Relaxed surfaces of Cu6AlGa2 (P-62m)

Miller indices refer to the conventional cell with roughly a = 7.0 Å, c = 2.6 Å. A slab's termination, or an adsorbate's site, needn't be the most stable one. Unless it was free, the lattice is the bulk crystal's, which may come from another functional.

A (10-11) slab (10 Al, 60 Cu and 20 Ga atoms), relaxed in PBEsol with the first 32 atoms held:
90
Lattice="7.4936 0 0 0.9145 12.4064 0 0 0 26.1622" pbc="T T F"
Cu 2.374 2.47 11.146
Ga 1.372 4.701 11.077
Cu 6.579 8.674 11.146
Ga 5.576 10.904 11.077
Cu 3.933 4.627 11.543
Cu 8.137 10.831 11.543
Cu 6.579 5.04 11.879
Cu 3.289 11.243 11.879
Cu 4.2 0.795 12.215
Cu 0.91 6.998 12.215
Cu 6.86 0.875 12.612
Cu 3.57 7.078 12.612
Ga 5.576 2.957 12.68
Ga 2.286 9.16 12.68
Al 1.829 0.97 13.081
Cu 0.644 3.205 13.081
Al 6.033 7.173 13.081
Cu 4.848 9.409 13.081
Ga 2.286 5.186 13.482
Ga 6.49 11.389 13.482
Cu 3.289 2.955 13.55
Cu 7.493 9.159 13.55
Cu 4.848 5.112 13.948
Cu 1.558 11.316 13.948
Cu 7.493 5.525 14.283
Cu 4.203 11.728 14.283
Cu 5.114 1.28 14.619
Cu 1.825 7.483 14.619
Cu 0.281 1.36 15.016
Cu 4.485 7.563 15.016
Ga 6.49 3.442 15.085
Ga 3.201 9.645 15.085
Cu 5.057 4.037 7.456
Ga 3.716 2.03 7.603
Cu 6.543 6.105 7.781
Ga 7.909 8.252 7.756
Cu 3.317 12.37 7.809
Al 4.115 6.255 7.999
Cu 1.65 6.194 8.058
Al 8.368 12.344 8.082
Cu 5.896 12.385 8.053
Ga 0.386 4.123 8.195
Ga 4.598 10.357 8.318
Cu 6.335 2.136 8.393
Cu 2.975 8.397 8.403
Cu 1.456 2.03 8.746
Cu 5.629 8.226 8.741
Cu 2.959 4.178 9.065
Cu 7.149 10.345 9.11
Cu 2.353 10.725 9.415
Cu 5.786 4.536 9.643
Cu 3.315 0.332 10
Cu 7.486 6.528 10
Ga 4.609 2.473 10.187
Ga 1.331 8.679 10.238
Cu 5.979 0.398 10.268
Cu 2.681 6.587 10.264
Al 0.914 0.457 10.608
Al 5.087 6.693 10.607
Cu 7.276 2.713 10.698
Cu 3.95 8.962 10.687
Cu 1.51 3.695 15.478
Cu 5.743 9.848 15.462
Al 2.752 1.479 15.559
Al 6.976 7.65 15.551
Cu 4.187 3.412 15.903
Ga 3.221 5.702 15.93
Cu 0.901 9.624 15.892
Ga 7.421 11.919 15.96
Cu 5.748 5.59 16.149
Cu 2.435 11.813 16.183
Cu 5.049 12.096 16.525
Cu 0.954 6.008 16.743
Cu 6.035 1.829 17.092
Cu 2.791 8.031 17.056
Cu 1.174 1.877 17.427
Cu 5.382 8.088 17.413
Ga 7.471 3.936 17.843
Cu 2.509 4.175 17.762
Cu 6.776 10.303 17.763
Ga 4.271 10.136 18.009
Cu 5.059 4.048 18.115
Al 7.951 8.147 18.079
Cu 1.85 10.206 18.099
Al 3.658 2.029 18.159
Cu 6.553 6.139 18.356
Ga 4.04 6.222 18.428
Cu 3.336 12.342 18.394
Ga 8.338 12.401 18.522
Cu 4.997 0.02 18.694

A (10-11) slab (5 Al, 30 Cu and 10 Ga atoms), relaxed in PBEsol with the first 18 atoms held:
45
Lattice="7.0215 0 0 3.5107 6.6203 0 0 0 25.8265" pbc="T T F"
Cu 4.491 1.035 10.677
Al 7.021 1.035 10.677
Cu 5.951 3.255 11.146
Ga 3.511 3.414 11.077
Cu 4.776 5.643 11.543
Cu 2.14 1.553 11.879
Cu 8.287 4.083 12.215
Cu 9.462 6.47 12.612
Ga 7.021 6.311 12.68
Cu 4.491 2.07 13.081
Al 7.021 2.07 13.081
Ga 3.511 4.45 13.482
Cu 5.951 4.29 13.55
Cu 1.265 0.058 13.948
Cu 2.14 2.588 14.283
Cu 8.287 5.118 14.619
Cu 5.951 0.885 15.016
Ga 3.511 0.726 15.085
Cu 5.896 6.322 7.462
Ga 7.033 4.181 7.629
Cu 1.252 2.024 7.747
Cu 2.414 4.323 8.061
Al 3.532 6.552 8.062
Ga 3.631 2.221 8.166
Cu 8.142 6.547 8.396
Cu 5.977 2.199 8.749
Cu 4.775 4.516 9.069
Cu 2.196 0.615 9.631
Cu 8.268 3.069 9.97
Ga 7.004 5.232 10.2
Cu 9.5 5.459 10.254
Cu 4.47 3.068 15.481
Al 7.021 3.119 15.552
Cu 5.948 5.295 15.882
Ga 3.471 5.507 15.929
Cu 1.26 1.071 16.144
Cu 2.122 3.659 16.763
Cu 8.209 6.184 17.057
Cu 5.851 1.912 17.418
Ga 3.486 1.817 17.848
Cu 4.493 4.163 17.767
Al 6.966 4.181 18.087
Cu 5.796 6.347 18.109
Cu 1.101 2.024 18.347
Ga 10.402 6.465 18.416

A (11-21) slab (5 Al, 30 Cu and 10 Ga atoms), relaxed in PBEsol with the first 13 atoms held:
45
Lattice="7.4936 0 0 -2.375 7.1072 0 0 0 23.5837" pbc="T T F"
Ga 5.576 4.274 10.218
Ga 2.286 6.643 10.218
Al 1.829 2.54 11.267
Cu 0.369 0.512 11.497
Cu 4.292 2.787 11.677
Cu 1.284 4.954 11.677
Cu 3.929 5.455 11.853
Cu 3.014 0.436 12.023
Cu -0.542 2.997 12.023
Ga 5.576 0.805 12.317
Ga -1.003 5.544 12.317
Al 2.743 3.809 13.366
Cu 1.284 1.782 13.596
Al 5.112 7.099 7.043
Cu 2.492 0.308 7.606
Cu -0.498 2.461 7.606
Cu 3.683 5.114 7.575
Ga 4.624 2.885 7.659
Ga 1.271 5.3 7.659
Cu 5.165 0.432 7.91
Cu 2.143 2.976 7.863
Cu -1.228 5.036 7.91
Al 0.928 1.289 9.17
Cu 4.607 6.397 9.497
Cu 3.468 1.599 9.554
Cu 0.417 3.796 9.554
Cu 3.039 4.22 9.87
Cu 6.051 1.756 9.965
Cu -0.252 6.295 9.965
Cu 5.179 4.05 13.748
Cu 2.199 6.196 13.748
Cu 4.792 6.654 14.035
Cu 3.892 1.69 14.053
Cu 0.369 4.227 14.053
Ga 6.497 2.067 14.458
Ga -0.099 6.817 14.458
Cu 2.195 3.048 15.724
Cu 5.394 0.362 15.785
Al 3.67 5.097 15.779
Cu -1.366 5.231 15.785
Cu 0.691 0.959 15.957
Cu 4.85 2.949 16.072
Cu 1.26 5.535 16.072
Ga 3.209 0.982 16.629
Ga -0.086 3.355 16.629

A (10-10) slab (3 Al, 18 Cu and 6 Ga atoms), relaxed in PBEsol:
27
Lattice="2.6178 0 0 0 7.0215 0 0 0 30.6842" pbc="T T F"
Ga 1.309 3.57 7.076
Cu 0 5.773 7.207
Cu 1.309 1.078 7.436
Cu 0 2.558 9.237
Al 0 0.005 9.267
Cu 1.309 4.846 9.289
Cu 1.309 1.065 11.109
Ga 1.309 3.497 11.294
Cu 0 5.746 11.466
Cu 0 2.236 13.155
Ga 1.309 7.012 13.312
Cu 1.309 4.569 13.497
Cu 1.309 1.355 15.342
Al 0 3.496 15.342
Cu 0 6.029 15.342
Cu 1.309 4.569 17.188
Ga 1.309 7.012 17.373
Cu 0 2.236 17.529
Cu 0 5.746 19.218
Ga 1.309 3.497 19.39
Cu 1.309 1.065 19.575
Al 0 0.005 21.417
Cu 0 2.558 21.447
Cu 1.309 4.846 21.395
Cu 1.309 1.078 23.248
Cu 0 5.773 23.477
Ga 1.309 3.57 23.609

A (11-20) slab (6 Al, 36 Cu and 12 Ga atoms), relaxed in PBEsol with the first 24 atoms held:
54
Lattice="5.2356 0 0 0 12.1615 0 0 0 24.3719" pbc="T T F"
Cu 1.309 0 10.28
Cu 3.927 0 10.28
Cu 1.309 4.227 10.581
Cu 3.927 4.227 10.581
Cu 1.309 7.934 10.581
Cu 3.927 7.934 10.581
Ga 1.309 2.027 11.651
Ga 3.927 2.027 11.651
Al 0 6.081 11.651
Al 2.618 6.081 11.651
Ga 1.309 10.135 11.651
Ga 3.927 10.135 11.651
Cu 0 0 12.631
Cu 2.618 0 12.631
Cu 0 3.889 12.916
Cu 2.618 3.889 12.916
Cu 0 8.272 12.916
Cu 2.618 8.272 12.916
Cu 1.309 6.081 13.791
Cu 3.927 6.081 13.791
Cu 1.309 1.854 14.091
Cu 3.927 1.854 14.091
Cu 1.309 10.308 14.091
Cu 3.927 10.308 14.091
Cu 1.309 2.112 7.482
Cu 3.927 2.112 7.482
Cu 1.309 10.049 7.482
Cu 3.927 10.049 7.482
Al 0 0 7.931
Al 2.618 0 7.931
Ga 0 4.158 8.096
Ga 2.618 4.158 8.096
Ga 0 8.003 8.096
Ga 2.618 8.003 8.096
Cu 1.309 6.081 8.961
Cu 3.927 6.081 8.961
Cu 0 2.088 9.581
Cu 2.618 2.088 9.581
Cu 0 10.074 9.581
Cu 2.618 10.074 9.581
Al 0 0 15.098
Al 2.618 0 15.098
Ga 1.309 4.012 15.447
Ga 3.927 4.012 15.447
Ga 1.309 8.15 15.447
Ga 3.927 8.15 15.447
Cu 0 6.081 15.877
Cu 2.618 6.081 15.877
Cu 0 2.069 16.355
Cu 2.618 2.069 16.355
Cu 0 10.092 16.355
Cu 2.618 10.092 16.355
Cu 1.309 0 17.156
Cu 3.927 0 17.156

A (30-32) slab (10 Al, 60 Cu and 20 Ga atoms), relaxed in PBEsol with the first 36 atoms held:
90
Lattice="7.0215 0 0 0 14.4768 0 0 0 24.2241" pbc="T T F"
Cu 4.776 9.789 10.374
Cu 5.951 12.21 10.369
Al 0 0 10.463
Cu 4.491 0 10.463
Ga 3.511 2.413 10.463
Cu 5.651 7.238 10.463
Ga 3.511 12.064 10.463
Cu 5.951 2.267 10.557
Cu 4.776 4.687 10.552
Cu 1.265 3.261 11.473
Cu 2.441 5.681 11.468
Cu 2.14 0.71 11.562
Ga 0 5.536 11.562
Cu 0.98 7.948 11.562
Al 3.511 7.948 11.562
Ga 0 10.361 11.562
Cu 2.441 10.216 11.656
Cu 1.265 12.636 11.651
Cu 4.776 11.209 12.573
Cu 5.951 13.63 12.568
Al 0 1.42 12.662
Cu 4.491 1.42 12.662
Ga 3.511 3.833 12.662
Cu 5.651 8.658 12.662
Ga 3.511 13.484 12.662
Cu 5.951 3.687 12.756
Cu 4.776 6.108 12.751
Cu 1.265 4.681 13.672
Cu 2.441 7.101 13.667
Cu 2.14 2.13 13.761
Ga 0 6.956 13.761
Cu 0.98 9.369 13.761
Al 3.511 9.369 13.761
Ga 0 11.781 13.761
Cu 2.441 11.636 13.855
Cu 1.265 14.056 13.851
Ga 6.998 2.685 7.027
Ga 0.046 7.542 7.023
Al 3.491 5.095 7.081
Cu 2.37 2.894 7.333
Cu 1.044 5.163 7.31
Cu 1.237 0.492 7.413
Cu 2.445 7.46 7.361
Cu 1.256 9.826 7.452
Cu 2.202 12.419 7.478
Ga 3.601 0.859 7.837
Ga 3.6 10.479 7.775
Al 6.927 13.016 8.004
Cu 5.657 5.879 8.195
Cu 4.832 8.356 8.213
Cu 4.753 3.259 8.312
Cu 5.931 10.797 8.28
Cu 5.945 0.871 8.373
Cu 4.494 13.006 8.359
Ga 6.972 4.105 9.278
Al 3.538 6.522 9.324
Ga 0.009 8.895 9.336
Cu 1.253 1.89 9.436
Cu 2.424 4.293 9.371
Cu 2.192 13.856 9.433
Cu 1.006 6.53 9.451
Cu 2.503 8.86 9.474
Cu 1.215 11.268 9.504
Cu 4.726 12.578 14.72
Cu 6.014 0.508 14.75
Cu 4.517 2.839 14.773
Cu 4.764 7.479 14.789
Cu 5.703 9.989 14.792
Ga 3.52 0.473 14.888
Al 0.027 2.846 14.9
Cu 5.935 5.075 14.853
Ga 3.462 5.264 14.946
Cu 1.242 6.109 15.912
Cu 2.434 8.498 15.851
Cu 0.984 10.839 15.865
Cu 2.421 13.048 15.944
Cu 1.321 1.012 16.011
Cu 2.147 3.489 16.029
Al 3.417 10.829 16.22
Ga 0.09 8.509 16.387
Ga 0.089 13.366 16.45
Cu 5.713 11.427 16.746
Cu 4.748 8.877 16.811
Cu 4.767 14.019 16.772
Cu 5.956 1.909 16.863
Cu 4.555 4.206 16.914
Cu 5.88 6.475 16.891
Al 7.001 4.274 17.143
Ga 3.557 1.826 17.201
Ga 3.487 6.684 17.197
